Relaxed surfaces of NbNa2Se2 (R3m)

Miller indices refer to the conventional cell with roughly a = 3.6 Å, c = 31.4 Å. A slab's termination, or an adsorbate's site, needn't be the most stable one. Unless it was free, the lattice is the bulk crystal's, which may come from another functional.

A (0001) slab (2 Na, 1 Nb and 2 Se atoms), relaxed in r2SCAN+rVV10:
5
Lattice="3.5501 0 0 -1.7751 3.0745 0 0 0 22.2604" pbc="T T F"
Na 0 0 7.407
Se 0 2.05 9.487
Nb 0 0 11.131
Se 0 2.05 12.776
Na 0 0 14.854
